Relaxed surfaces of GeTe4Bi4 (P-3m1)

Miller indices refer to the conventional cell with roughly a = 4.4 Å, c = 17.8 Å. A slab's termination, or an adsorbate's site, needn't be the most stable one. Unless it was free, the lattice is the bulk crystal's, which may come from another functional.

A (0001) slab (4 Bi, 1 Ge and 4 Te atoms), relaxed in r2SCAN+D4 with the first 4 atoms held:
9
Lattice="4.3924 0 0 -2.1962 3.8039 0 0 0 29.678" pbc="T T F"
Te 0 0 11.625
Bi 0 2.536 13.35
Te 2.196 1.268 15.402
Ge 0 0 17.037
Bi 0 2.536 7.219
Bi 2.196 1.268 8.89
Te 0 2.536 18.671
Bi 2.196 1.268 20.749
Te 0 0 22.453

A (12-32) slab (32 Bi, 8 Ge and 32 Te atoms), relaxed in r2SCAN+D4:
72
Lattice="11.6211 0 0 3.3203 18.1722 0 0 0 25.608" pbc="T T F"
Te 3.337 12.756 7.299
Bi 11.203 10.294 7.584
Bi 5.715 14.498 7.79
Te 8.369 16.527 7.794
Te 9.965 1.767 8.191
Te 3.364 5.752 8.25
Ge 7.482 0.272 8.251
Bi 0.926 4.102 8.315
Te 10.787 13.125 8.305
Bi 6.039 8.363 8.413
Bi 8.307 10.362 8.852
Bi 13.354 14.569 8.86
Te 4.289 16.692 9.016
Ge 3.51 0.009 9.309
Bi 8.386 4.037 9.366
Te 5.869 2.075 9.572
Bi 13.051 8.913 9.629
Te 10.763 6.004 9.695
Bi 4.199 10.395 9.709
Te 6.595 13.156 10.329
Bi 9.13 15.005 10.332
Te 11.594 17.075 10.54
Ge 10.791 0.917 10.739
Te 1.581 2.512 10.723
Bi 4.182 4.81 10.867
Te 6.704 6.415 10.943
Bi 9.167 9.067 11.435
Bi 11.642 10.806 11.534
Te 2.49 13.445 11.563
Ge 6.682 0.889 11.938
Bi 4.986 15.157 11.907
Te 7.496 17.262 11.862
Te 9.115 2.695 12.107
Bi 11.678 4.799 12.351
Te 2.472 6.632 12.539
Bi 4.987 9.283 12.525
Bi 7.464 10.936 13.084
Te 9.98 13.587 13.069
Bi 12.394 15.421 13.257
Te 3.336 17.525 13.501
Ge 2.449 1.159 13.67
Te 4.956 2.958 13.746
Bi 7.465 5.062 13.701
Te 9.961 6.775 14.045
Bi 12.43 9.414 14.074
Bi 3.284 11.153 14.173
Te 5.747 13.804 14.665
Bi 8.269 15.409 14.741
Ge 9.961 1.13 14.869
Te 10.87 17.707 14.885
Te 0.857 3.145 15.068
Bi 3.321 5.215 15.276
Te 5.856 7.064 15.279
Bi 8.252 9.825 15.899
Te 13.309 14.215 15.913
Bi 11.021 11.306 15.979
Te 6.582 18.145 16.036
Bi 4.065 16.182 16.242
Ge 5.621 2.038 16.299
Te 8.162 3.528 16.592
Bi 10.718 5.651 16.748
Bi 4.144 9.858 16.756
Bi 6.412 11.857 17.195
Te 1.664 7.095 17.303
Bi 11.525 16.118 17.293
Te 10.787 0.281 17.417
Ge 1.649 1.775 17.357
Te 9.087 14.468 17.358
Te 4.083 3.693 17.814
Bi 6.736 5.722 17.818
Bi 12.869 9.926 18.024
Te 9.115 7.464 18.309

A (01-12) slab (24 Bi, 6 Ge and 24 Te atoms), relaxed in r2SCAN+D4 with the first 20 atoms held:
54
Lattice="8.7847 0 0 0 19.4895 0 0 0 24.9664" pbc="T T F"
Ge 2.196 1.485 10.732
Ge 6.589 1.485 10.732
Te 0 3.485 11.261
Te 4.392 3.485 11.261
Bi 2.196 5.869 11.628
Bi 6.589 5.869 11.628
Te 0 7.952 12.122
Te 4.392 7.952 12.122
Bi 2.196 10.956 12.225
Bi 6.589 10.956 12.225
Bi 0 12.988 12.741
Bi 4.392 12.988 12.741
Te 2.196 15.992 12.845
Te 6.589 15.992 12.845
Bi 0 18.075 13.338
Bi 4.392 18.075 13.338
Te 2.196 0.97 13.705
Te 6.589 0.97 13.705
Ge 0 2.97 14.234
Ge 4.392 2.97 14.234
Ge 0.012 0.175 7.652
Te 2.155 1.826 7.915
Te 6.624 1.831 7.92
Bi 8.768 4.07 8.25
Bi 4.419 4.337 8.341
Te 6.605 6.292 8.415
Te 2.176 6.301 8.598
Bi 4.404 9.052 9.128
Bi 8.77 9.06 9.119
Bi 2.197 11.108 9.215
Bi 6.583 11.135 9.217
Te 0.003 14.416 9.42
Te 4.391 14.393 9.415
Bi 2.208 16.345 9.735
Bi 6.579 16.342 9.731
Te 8.776 18.941 10.316
Te 4.401 18.963 10.447
Te 6.58 4.981 14.519
Te 2.205 5.003 14.651
Bi 4.401 7.602 15.235
Bi 8.773 7.599 15.232
Te 2.194 9.529 15.546
Te 6.59 9.551 15.552
Bi 4.398 12.809 15.749
Bi 8.783 12.836 15.751
Bi 2.211 14.884 15.847
Bi 6.577 14.893 15.839
Te 0.02 17.643 16.368
Bi 6.562 0.118 16.625
Te 4.376 17.652 16.552
Bi 2.213 0.384 16.716
Te 4.357 2.624 17.046
Te 0.042 2.628 17.051
Ge 2.184 4.28 17.315

A (01-13) slab (16 Bi, 4 Ge and 16 Te atoms), relaxed in r2SCAN+D4 with the first 18 atoms held:
36
Lattice="4.3924 0 0 -2.1962 21.2647 0 0 0 24.7006" pbc="T T F"
Te 2.196 12.616 10.44
Bi 0 14.752 10.584
Te 2.196 17.163 10.553
Bi 2.196 7.546 10.659
Ge 0 19.223 10.745
Bi 0 9.636 10.832
Te 0 0.019 10.938
Bi 2.196 2.43 10.907
Te 0 4.566 11.051
Te 0 14.657 13.65
Bi 2.196 16.793 13.794
Te 0 19.205 13.763
Bi 0 9.588 13.868
Ge 0 0 13.955
Bi 2.196 11.677 14.042
Te 2.196 2.06 14.148
Bi 0 4.471 14.117
Te 2.196 6.608 14.261
Te 0 10.488 7.221
Bi 2.196 12.453 7.461
Te 0 15.134 7.51
Bi 2.196 7.312 7.662
Bi 0 0.208 7.849
Ge 2.196 17.03 7.761
Te 2.196 2.402 7.915
Bi 0 5.238 7.865
Te 0 19.25 7.913
Bi 0 13.985 16.835
Te 2.196 16.822 16.785
Te 2.196 21.238 16.788
Ge 2.196 2.193 16.939
Bi 0 19.015 16.852
Bi 2.196 11.912 17.039
Te 0 4.09 17.19
Bi 2.196 6.771 17.239
Te 0 8.736 17.48

A (01-11) slab (12 Bi, 3 Ge and 12 Te atoms), relaxed in r2SCAN+D4:
27
Lattice="4.3924 0 0 -2.1962 18.342 0 0 0 27.1003" pbc="T T F"
Te 0 12.136 7.201
Bi 2.196 13.841 8.137
Te 0 16.418 9.171
Bi 2.196 7.662 9.671
Ge 2.196 18.268 10.058
Bi 0 9.696 10.252
Te 2.196 1.895 10.841
Te 2.196 12.954 10.972
Bi 0 4.071 11.359
Bi 0 14.999 11.73
Te 2.196 6.115 12.182
Te 2.196 17.249 12.644
Bi 0 8.976 13.204
Ge 2.196 0.789 13.55
Bi 2.196 10.944 13.896
Te 0 2.671 14.456
Te 0 13.805 14.918
Bi 2.196 4.921 15.371
Bi 2.196 15.849 15.741
Te 0 6.965 16.129
Te 0 18.024 16.259
Bi 2.196 10.223 16.848
Ge 0 1.652 17.043
Bi 0 12.258 17.429
Te 2.196 3.502 17.929
Bi 0 6.079 18.963
Te 2.196 7.784 19.899

A (13-43) slab (40 Bi, 10 Ge and 40 Te atoms), relaxed in r2SCAN+D4 with the first 36 atoms held:
90
Lattice="15.8369 0 0 3.0456 18.2203 0 0 0 24.628" pbc="T T F"
Te 3.655 17.038 10.347
Bi 7.918 10.452 10.437
Bi 12.182 4.241 10.462
Te 10.355 13.258 10.657
Ge 3.046 0.55 10.756
Te 14.619 6.062 10.855
Bi 12.791 15.079 11.05
Bi 17.055 8.868 11.074
Te 5.482 2.282 11.164
Te 15.228 17.221 11.386
Bi 7.918 4.424 11.501
Bi 3.655 10.635 11.476
Te 6.091 13.441 11.696
Ge 14.619 0.733 11.795
Te 10.355 6.246 11.893
Bi 12.791 9.052 12.113
Bi 8.528 15.262 12.089
Te 1.218 2.465 12.203
Te 10.964 17.404 12.425
Bi 3.655 4.608 12.539
Bi 15.228 10.818 12.515
Te 17.664 13.624 12.735
Ge 10.355 0.916 12.834
Te 6.091 6.429 12.932
Bi 4.264 15.445 13.128
Te 12.791 2.649 13.242
Bi 8.528 9.235 13.152
Te 6.7 17.588 13.464
Bi 15.228 4.791 13.578
Bi 10.964 11.001 13.554
Te 13.4 13.807 13.774
Ge 6.091 1.1 13.872
Te 1.827 6.612 13.971
Bi 4.264 9.418 14.191
Bi 15.837 15.628 14.166
Te 8.528 2.832 14.281
Te 16.332 16.466 7.429
Bi 9.139 3.849 7.533
Bi 3.668 10.087 7.539
Te 7.249 12.714 7.489
Te 11.593 5.305 7.714
Ge 18.49 18.105 7.959
Bi 9.509 14.426 8.079
Te 3.049 12.919 8.208
Te 2.466 1.683 8.278
Bi 14.32 7.785 8.341
Bi 16.449 10.086 8.441
Te 12.264 16.632 8.477
Bi 4.757 3.67 8.588
Te 7.275 5.71 8.822
Ge 14.62 18.133 8.805
Bi 5.502 14.518 8.989
Bi 16.481 3.905 9.201
Bi 12.296 9.893 9.248
Te 8.02 16.698 9.22
Te 14.101 1.889 9.302
Bi 9.774 8.177 9.416
Te 14.494 13.014 9.663
Ge 7.538 0.187 9.818
Te 3.095 5.792 9.761
Bi 5.323 8.812 9.797
Bi 16.858 14.72 9.84
Te 9.671 2.244 10.027
Te 18.348 17.625 14.601
Ge 1.599 1.462 14.81
Bi 11.161 5.15 14.788
Bi 6.859 11.057 14.831
Te 9.087 14.078 14.867
Te 13.525 6.855 14.965
Bi 2.408 11.693 15.212
Te 13.918 17.98 15.326
Te 4.162 3.172 15.408
Bi 15.723 9.977 15.38
Bi 11.538 15.965 15.427
Bi 6.68 5.352 15.639
Ge 13.4 1.737 15.823
Te 4.907 14.159 15.806
Bi 7.425 16.2 16.04
Te 15.756 3.238 16.151
Bi 11.57 9.784 16.187
Bi 13.699 12.085 16.287
Te 9.716 18.187 16.35
Te 9.133 6.951 16.42
Bi 2.673 5.443 16.549
Ge 9.529 1.764 16.669
Te 16.426 14.565 16.914
Te 4.933 7.156 17.139
Bi 8.514 9.782 17.089
Bi 3.044 16.021 17.095
Te 11.687 3.404 17.199

A (13-43) slab (40 Bi, 10 Ge and 40 Te atoms), relaxed in r2SCAN+D4 with the first 33 atoms held:
90
Lattice="15.8369 0 0 3.0456 18.2203 0 0 0 24.8256" pbc="T T F"
Bi 7.918 10.452 10.75
Te 3.655 17.038 10.659
Bi 12.182 4.241 10.774
Te 10.355 13.258 10.969
Ge 3.046 0.55 11.068
Te 14.619 6.062 11.167
Bi 17.055 8.868 11.386
Bi 12.791 15.079 11.362
Te 5.482 2.282 11.476
Te 15.228 17.221 11.698
Bi 7.918 4.424 11.813
Bi 3.655 10.635 11.788
Te 6.091 13.441 12.008
Ge 14.619 0.733 12.107
Te 10.355 6.246 12.206
Bi 12.791 9.052 12.425
Bi 8.528 15.262 12.401
Te 1.218 2.465 12.515
Te 10.964 17.404 12.737
Bi 15.228 10.818 12.827
Bi 3.655 4.608 12.852
Te 17.664 13.624 13.047
Ge 10.355 0.916 13.146
Te 6.091 6.429 13.245
Bi 4.264 15.445 13.44
Bi 8.528 9.235 13.464
Te 12.791 2.649 13.554
Te 6.7 17.588 13.776
Bi 15.228 4.791 13.891
Bi 10.964 11.001 13.866
Te 13.4 13.807 14.086
Ge 6.091 1.1 14.185
Te 1.827 6.612 14.284
Te 6.739 1.41 7.419
Bi 2.469 7.856 7.649
Te 16.338 16.453 7.733
Bi 9.053 3.708 7.761
Bi 4.536 9.992 7.885
Te 7.268 12.65 7.924
Te 11.619 5.246 8.105
Ge 18.502 18.097 8.269
Bi 9.483 14.473 8.435
Te 2.482 1.661 8.608
Bi 4.973 3.451 8.619
Bi 14.011 7.775 8.719
Bi 16.242 9.851 8.686
Te 3.02 12.645 8.701
Te 12.278 16.605 8.71
Te 7.258 5.592 9.077
Ge 14.626 18.12 9.138
Bi 5.344 14.486 9.171
Bi 0.767 3.951 9.541
Te 14.137 1.878 9.627
Bi 12.133 9.961 9.624
Bi 9.673 8.194 9.664
Te 7.925 16.648 9.726
Ge 7.512 0.292 9.778
Te 3.056 5.956 9.943
Te 14.503 13.006 9.942
Bi 16.896 14.646 10.057
Te 9.649 2.242 10.339
Bi 5.5 8.671 10.392
Te 8.531 2.833 14.615
Bi 4.294 9.637 14.592
Bi 6.756 11.4 14.601
Bi 15.806 15.532 14.554
Te 18.227 17.74 14.94
Bi 11.003 5.201 15.111
Ge 1.686 1.501 15.153
Te 9.056 14.123 15.37
Te 4.129 3.164 15.543
Te 13.396 6.935 15.518
Bi 2.441 11.836 15.541
Bi 11.517 16.022 15.456
Bi 16.037 9.825 15.591
Te 13.934 18.004 15.682
Bi 6.825 5.413 15.926
Ge 13.576 1.619 15.971
Bi 11.933 9.556 16.323
Te 4.862 14.364 16.282
Te 9.159 7.106 16.373
Bi 7.306 16.213 16.368
Te 15.806 3.265 16.454
Bi 13.94 11.74 16.559
Te 6.831 0.013 16.824
Ge 9.132 1.473 16.947
Bi 2.724 5.455 16.85
Te 16.39 14.597 17.33
Te 4.97 7.148 17.427
Bi 2.904 16.212 17.507

A (13-42) slab (40 Bi, 10 Ge and 40 Te atoms), relaxed in r2SCAN+D4 with the first 32 atoms held:
90
Lattice="15.8369 0 0 7.3093 18.0669 0 0 0 24.9053" pbc="T T F"
Bi 17.055 8.656 10.629
Bi 7.918 4.195 10.8
Ge 14.619 0.493 10.881
Bi 12.791 14.858 10.962
Bi 19.492 10.397 11.133
Te 10.355 5.99 11.297
Te 1.218 2.199 11.389
Te 15.228 16.977 11.421
Te 6.091 13.185 11.513
Bi 12.791 8.779 11.677
Bi 3.655 4.318 11.847
Ge 10.355 0.616 11.929
Bi 8.528 14.981 12.01
Bi 15.228 10.52 12.181
Te 6.091 6.114 12.345
Te 12.791 2.322 12.436
Te 10.964 17.1 12.469
Te 17.664 13.309 12.561
Bi 8.528 8.902 12.725
Bi 15.228 4.441 12.895
Ge 6.091 0.739 12.977
Bi 20.101 15.104 13.058
Bi 10.964 10.643 13.228
Te 17.664 6.237 13.392
Te 8.528 2.445 13.484
Te 22.537 17.223 13.517
Te 13.4 13.432 13.609
Bi 4.264 9.026 13.773
Bi 10.964 4.565 13.943
Ge 1.827 0.863 14.024
Bi 15.837 15.227 14.106
Bi 6.7 10.766 14.276
Te 7.227 12.678 7.336
Te 16.303 16.423 7.415
Bi 14.074 8.048 7.736
Bi 4.844 3.834 7.872
Bi 9.477 14.349 8.001
Ge 18.461 18.018 8.046
Te 7.288 5.307 8.066
Bi 16.142 10.176 8.179
Te 18.881 12.694 8.225
Te 14.032 1.768 8.478
Te 12.248 16.531 8.488
Bi 16.327 3.766 8.882
Bi 9.732 7.811 8.899
Bi 21.202 14.363 8.876
Ge 14.611 17.988 8.9
Bi 11.987 9.835 8.965
Te 3.014 5.703 9.219
Te 14.607 12.62 9.29
Te 8.045 16.543 9.413
Te 9.84 1.903 9.506
Bi 12.213 3.909 9.505
Bi 16.959 14.414 9.611
Ge 3.26 0.202 9.907
Bi 7.91 10.003 9.941
Te 14.612 5.938 9.995
Bi 5.478 8.205 9.982
Te 5.401 2.211 10.296
Te 19.452 16.809 10.349
Te 10.371 13.01 10.51
Te 13.385 6.412 14.395
Te 4.304 2.613 14.556
Te 18.354 17.211 14.61
Bi 18.277 11.217 14.924
Te 9.144 13.485 14.911
Ge 13.186 1.153 14.999
Bi 15.845 9.42 14.964
Bi 6.796 5.008 15.294
Bi 11.542 15.513 15.4
Te 13.916 17.519 15.399
Te 15.71 2.88 15.492
Te 9.148 6.802 15.616
Te 20.741 13.719 15.686
Bi 11.768 9.587 15.94
Ge 9.144 1.434 16.006
Bi 2.553 5.059 16.029
Bi 14.023 11.611 16.006
Bi 7.429 15.656 16.024
Te 11.508 2.891 16.417
Te 9.723 17.654 16.428
Te 4.875 6.728 16.68
Bi 7.613 9.247 16.726
Te 16.467 14.115 16.839
Ge 5.294 1.404 16.86
Bi 14.279 5.074 16.904
Bi 18.911 15.588 17.033
Bi 9.681 11.374 17.169
Te 7.453 2.999 17.49
Te 16.528 6.744 17.57

A (11-27) slab (28 Bi, 7 Ge and 28 Te atoms), relaxed in r2SCAN+D4 with the first 26 atoms held:
63
Lattice="7.6078 0 0 3.8039 23.6283 0 0 0 27.6968" pbc="T T F"
Bi 5.072 4.589 11.652
Te 3.804 8.088 11.757
Ge 3.804 15.055 11.943
Te 3.804 22.022 12.128
Bi 6.34 1.892 12.233
Te 5.072 12.384 12.547
Bi 5.072 19.283 12.673
Bi 6.34 9.398 12.88
Te 6.34 16.297 13.006
Bi 1.268 3.16 13.32
Te 7.608 6.659 13.425
Ge 7.608 13.626 13.61
Te 7.608 20.593 13.796
Bi 2.536 0.463 13.901
Te 8.876 10.956 14.214
Bi 8.876 17.854 14.341
Bi 2.536 7.969 14.548
Te 2.536 14.868 14.674
Bi 5.072 1.731 14.988
Te 3.804 5.23 15.093
Ge 3.804 12.197 15.278
Te 3.804 19.164 15.464
Bi 10.144 22.663 15.569
Te 5.072 9.527 15.882
Bi 5.072 16.425 16.009
Bi 6.34 6.54 16.215
Bi 2.895 5.473 7.816
Te 3.609 11.059 8.429
Bi 4.886 7.465 8.628
Bi 6.339 4.836 8.933
Te 5.017 15.18 9.332
Bi 5.276 22.089 9.564
Bi 5.932 12.371 9.666
Te 6.251 19.36 9.689
Bi 1.184 6.143 10.147
Te 7.525 9.486 10.12
Ge 7.33 16.152 10.417
Te 7.717 23.362 10.409
Bi 2.556 3.4 10.463
Te 8.789 13.8 11.029
Bi 8.804 20.611 10.991
Bi 2.408 10.789 11.061
Te 10.209 17.693 11.525
Te 7.609 3.726 16.595
Te 6.35 13.374 16.63
Bi 1.253 0.307 16.664
Bi 6.56 21.357 17
Ge 7.805 10.83 17.076
Te 7.58 17.726 17.214
Te 8.851 7.898 17.613
Bi 2.47 4.994 17.774
Bi 8.933 15.136 17.814
Te 2.668 11.97 17.987
Bi 8.767 22.905 18.227
Ge 4.04 9.6 18.441
Te 3.847 2.216 18.549
Te 3.896 16.369 18.834
Bi 6.302 3.648 19.269
Te 5.125 6.351 19.289
Bi 5.36 13.792 19.4
Te 6.373 10.401 19.694
Ge 7.404 7.899 19.971
Te 7.743 14.934 20.502

A (11-27) slab (28 Bi, 7 Ge and 28 Te atoms), relaxed in r2SCAN+D4 with the first 26 atoms held:
63
Lattice="7.6078 0 0 3.8039 23.6283 0 0 0 27.6968" pbc="T T F"
Bi 5.072 4.589 11.652
Te 3.804 8.088 11.757
Ge 3.804 15.055 11.943
Te 3.804 22.022 12.128
Bi 6.34 1.892 12.233
Te 5.072 12.384 12.547
Bi 5.072 19.283 12.673
Bi 6.34 9.398 12.88
Te 6.34 16.297 13.006
Bi 1.268 3.16 13.32
Te 7.608 6.659 13.425
Ge 7.608 13.626 13.61
Te 7.608 20.593 13.796
Bi 2.536 0.463 13.901
Te 8.876 10.956 14.214
Bi 8.876 17.854 14.341
Bi 2.536 7.969 14.548
Te 2.536 14.868 14.674
Bi 5.072 1.731 14.988
Te 3.804 5.23 15.093
Ge 3.804 12.197 15.278
Te 3.804 19.164 15.464
Bi 10.144 22.663 15.569
Te 5.072 9.527 15.882
Bi 5.072 16.425 16.009
Bi 6.34 6.54 16.215
Bi 2.87 5.462 7.795
Te 3.598 11.066 8.426
Bi 4.859 7.445 8.625
Bi 6.341 4.838 8.937
Te 5.015 15.187 9.333
Bi 5.272 22.099 9.572
Bi 5.918 12.373 9.671
Te 6.259 19.362 9.691
Bi 1.181 6.151 10.136
Te 7.523 9.487 10.115
Ge 7.325 16.165 10.423
Te 7.703 23.374 10.432
Bi 2.554 3.401 10.459
Te 8.784 13.802 11.035
Bi 8.79 20.611 11.014
Bi 2.401 10.794 11.06
Te 10.204 17.711 11.51
Te 7.634 3.717 16.57
Te 6.348 13.38 16.605
Bi 1.262 0.295 16.666
Bi 6.568 21.346 17.024
Ge 7.835 10.772 17.074
Te 7.584 17.721 17.213
Te 8.846 7.909 17.586
Bi 2.512 4.952 17.759
Bi 8.935 15.123 17.808
Te 2.676 11.952 17.984
Bi 8.819 22.833 18.255
Ge 4.055 9.582 18.445
Te 3.915 2.176 18.511
Te 3.898 16.357 18.829
Bi 6.353 3.602 19.253
Te 5.151 6.316 19.279
Bi 5.375 13.771 19.359
Te 6.38 10.392 19.694
Ge 7.413 7.887 19.949
Te 7.752 14.913 20.492

A (02-23) slab (24 Bi, 6 Ge and 24 Te atoms), relaxed in r2SCAN+D4 with the first 21 atoms held:
54
Lattice="4.3924 0 0 -2.1962 37.6572 0 0 0 25.2929" pbc="T T F"
Bi 0 34.529 10.813
Bi 0 9.291 10.855
Te 2.196 21.347 11.013
Te 2.196 36.868 11.4
Bi 2.196 11.267 11.557
Bi 0 23.686 11.6
Te 0 14.248 11.94
Ge 2.196 1.153 12.112
Te 2.196 25.715 12.285
Bi 2.196 16.276 12.625
Bi 0 28.696 12.668
Te 0 3.095 12.825
Te 0 18.615 13.212
Bi 2.196 5.434 13.412
Bi 2.196 30.672 13.37
Te 0 33.653 13.752
Ge 2.196 20.558 13.925
Te 0 7.462 14.098
Bi 2.196 35.681 14.438
Bi 2.196 10.444 14.48
Te 0 22.5 14.638
Te 0 19.978 7.474
Bi 2.196 7.594 7.553
Bi 0 9.68 7.884
Te 0 35.616 8.01
Bi 2.196 22.089 8.13
Te 2.196 12.876 8.381
Ge 2.196 37.283 8.635
Te 0 24.317 8.723
Bi 0 14.767 8.903
Te 2.196 1.996 9.496
Bi 2.196 27.12 9.46
Te 2.196 17.276 9.743
Bi 0 29.199 9.705
Bi 0 4.163 9.76
Ge 0 19.15 10.027
Te 2.196 6.394 10.243
Te 2.196 32.522 10.366
Bi 0 12.501 14.84
Te 2.196 0.312 14.992
Bi 2.196 25.127 15.41
Ge 0 2.441 15.642
Te 2.196 15.399 15.725
Te 0 27.009 15.926
Bi 0 17.434 15.975
Te 2.196 4.265 16.188
Bi 2.196 30.387 16.41
Bi 0 32.45 16.609
Te 2.196 19.861 16.833
Bi 0 6.894 17.016
Ge 0 21.61 17.179
Te 2.196 8.703 17.747
Te 2.196 35.348 17.65
Bi 0 37.37 17.818

A (12-33) slab (32 Bi, 8 Ge and 32 Te atoms), relaxed in r2SCAN+D4 with the first 36 atoms held:
72
Lattice="11.6211 0 0 -0.8301 18.4544 0 0 0 24.5117" pbc="T T F"
Te 3.32 12.857 10.026
Bi 9.961 8.359 10.121
Bi 5.811 14.646 10.089
Te 8.301 16.753 10.075
Ge 0 0 10.159
Te 2.49 1.702 10.243
Bi 4.98 3.808 10.229
Bi 0.83 10.095 10.197
Te 7.471 5.598 10.292
Te 10.791 13.193 11.424
Bi 5.811 8.695 11.519
Bi 1.66 14.982 11.487
Te 4.15 17.089 11.473
Ge 7.471 0.336 11.557
Te 9.961 2.038 11.641
Bi 0.83 4.144 11.627
Bi 8.301 10.431 11.595
Te 3.32 5.934 11.69
Te 6.641 13.529 12.822
Bi 1.66 9.031 12.917
Bi 9.131 15.318 12.884
Te 0 17.425 12.871
Ge 3.32 0.672 12.955
Te 5.811 2.374 13.039
Bi 8.301 4.48 13.025
Bi 4.15 10.767 12.993
Te 10.791 6.27 13.088
Te 2.49 13.865 14.22
Bi 9.131 9.367 14.315
Bi 4.98 15.654 14.282
Te 7.471 17.761 14.269
Ge 10.791 1.008 14.353
Te 1.66 2.71 14.437
Bi 4.15 4.816 14.423
Bi 0 11.103 14.391
Te 6.641 6.606 14.486
Te 0.01 12.169 7.225
Te 5.027 16.037 7.448
Te 4.246 4.723 7.539
Bi 2.335 13.992 7.475
Te 10.801 0.943 7.631
Bi 1.795 3.123 7.656
Bi 8.798 9.652 7.664
Ge 7.411 17.89 7.704
Bi 6.725 7.523 7.754
Te 7.441 12.329 8.54
Bi 9.898 13.984 8.67
Te 0.905 16.288 8.654
Bi 9.234 3.2 8.77
Bi 4.819 9.59 8.798
Ge 3.487 17.804 8.82
Te 0.022 5.14 8.861
Te 6.711 1.306 9.003
Bi 2.432 7.797 9.042
Bi 7.529 11.666 15.469
Te 3.25 18.156 15.509
Ge 6.474 1.659 15.691
Bi 5.142 9.872 15.714
Te 9.939 14.322 15.651
Bi 0.727 16.263 15.742
Bi 0.063 5.479 15.841
Te 9.056 3.174 15.858
Te 2.52 7.134 15.971
Ge 2.55 1.573 16.808
Bi 1.163 9.811 16.848
Bi 3.236 11.939 16.758
Te 11.611 0.065 16.88
Bi 8.166 16.339 16.856
Bi 7.626 5.47 17.037
Te 5.715 14.74 16.972
Te 4.934 3.425 17.064
Te 9.951 7.293 17.286

A (12-32) slab (64 Bi, 16 Ge and 64 Te atoms), relaxed in r2SCAN+D4 with the first 54 atoms held:
144
Lattice="18.473 0 0 -4.1775 22.8637 0 0 0 25.817" pbc="T T F"
Te 12.172 7.287 10.926
Bi 9.003 9.239 10.884
Te 10.084 18.719 10.926
Bi 6.914 20.671 10.884
Bi 14.37 5.157 11.126
Bi 12.281 16.589 11.126
Te 16.885 3.085 11.274
Te 14.796 14.517 11.274
Ge 0.522 0.939 11.489
Ge -1.567 12.371 11.489
Te 0.544 10.225 11.703
Te -1.545 21.657 11.703
Bi 3.058 8.153 11.852
Bi 0.97 19.585 11.852
Bi 8.426 4.071 12.094
Te 5.256 6.023 12.052
Bi 6.337 15.503 12.094
Te 3.167 17.455 12.052
Bi 10.57 1.931 12.303
Te 11.65 11.411 12.345
Bi 8.481 13.363 12.303
Te 9.561 22.843 12.345
Bi 13.848 9.281 12.545
Bi 11.759 20.713 12.545
Te 16.363 7.209 12.694
Te 14.274 18.641 12.694
Ge 0 5.063 12.909
Ge -2.089 16.495 12.909
Te 2.11 2.917 13.123
Te 0.022 14.349 13.123
Bi 4.625 0.845 13.272
Bi 2.536 12.277 13.272
Bi 7.903 8.195 13.514
Te 4.734 10.147 13.472
Bi 5.815 19.626 13.514
Te 2.645 21.579 13.472
Bi 10.047 6.055 13.723
Bi 7.959 17.487 13.723
Te 13.217 4.103 13.765
Te 11.128 15.534 13.765
Bi 15.415 1.973 13.965
Bi 13.326 13.405 13.965
Te 15.841 11.333 14.114
Te 13.752 22.764 14.114
Ge -0.522 9.187 14.328
Ge -2.611 20.618 14.328
Te 1.588 7.041 14.543
Te -0.501 18.473 14.543
Bi 4.103 4.969 14.691
Bi 2.014 16.401 14.691
Bi 9.47 0.886 14.933
Te 6.301 2.839 14.891
Bi 7.381 12.318 14.933
Te 4.212 14.271 14.891
Te -0.089 9.213 7.449
Te -2.202 20.808 7.481
Ge -4.052 22.768 7.512
Te 4.623 5.008 7.718
Bi 2.471 7.101 7.705
Te 2.423 16.36 7.68
Bi 0.442 18.43 7.671
Te 9.014 21.893 8.04
Bi 7.711 3.039 8.121
Te 11.072 10.48 8.091
Bi 5.589 14.454 8.177
Bi 10.183 1.328 8.278
Bi 8.058 12.749 8.267
Bi 11.097 19.905 8.408
Te 15.792 6.187 8.525
Bi 13.239 8.551 8.45
Te 13.729 17.613 8.538
Ge -0.65 4.335 8.927
Ge -2.708 15.758 8.943
Te 1.457 1.826 8.979
Bi 1.528 11.099 9.011
Te -0.581 13.328 9.044
Te 4.033 9.108 9.137
Te 1.921 20.519 9.089
Bi -0.387 22.596 9.077
Te 12.436 3.136 9.361
Bi 9.293 5.242 9.438
Te 10.326 14.566 9.389
Bi 7.195 16.671 9.444
Bi 7.137 7.308 9.485
Bi 14.512 1.068 9.645
Bi 4.987 18.683 9.63
Bi 12.418 12.525 9.65
Ge -1.196 8.183 9.753
Te 13.111 21.778 9.84
Te 15.141 10.282 9.863
Ge -3.321 19.538 9.927
Bi 3.804 3.993 10.289
Te 1.116 6.018 10.256
Bi 1.498 15.245 10.279
Te -1.012 17.477 10.328
Te 3.806 13.289 10.433
Te 5.947 1.872 10.455
Bi 6.877 11.38 10.676
Bi 4.792 22.812 10.661
Bi 9.507 10.178 15.141
Bi 7.415 21.609 15.156
Te 12.578 8.269 15.384
Te 10.437 19.685 15.362
Te 17.397 4.081 15.489
Bi 14.886 6.313 15.538
Bi 12.58 17.564 15.528
Te 15.269 15.539 15.561
Ge 1.232 2.02 15.89
Te 1.244 11.276 15.954
Te -0.904 22.643 15.977
Ge -0.893 13.375 16.064
Bi 11.398 2.874 16.187
Bi 3.966 9.033 16.167
Bi 1.872 20.49 16.172
Bi 9.248 14.249 16.332
Bi 9.189 4.886 16.373
Te 6.058 6.992 16.428
Bi 7.091 16.315 16.379
Te 3.949 18.422 16.456
Te 14.463 1.038 16.728
Te 12.352 12.449 16.681
Bi 12.594 21.825 16.74
Te 16.965 8.23 16.773
Bi 14.856 10.459 16.806
Te -3.545 19.731 16.838
Ge 0.619 5.8 16.874
Ge -1.439 17.222 16.89
Te 2.656 3.945 17.279
Te 0.592 15.371 17.292
Bi 5.288 1.653 17.409
Bi 3.145 13.007 17.367
Bi 8.326 8.809 17.55
Bi 6.201 20.23 17.539
Bi 10.796 7.104 17.64
Te 5.313 11.077 17.726
Bi 8.673 18.518 17.696
Te 3.193 22.528 17.777
Bi 15.943 3.128 18.146
Te 13.961 5.198 18.137
Bi 13.913 14.456 18.112
Te 11.761 16.549 18.099
Te 0.114 0.75 18.336
Ge -2.214 21.653 18.305
Te -1.999 12.345 18.368
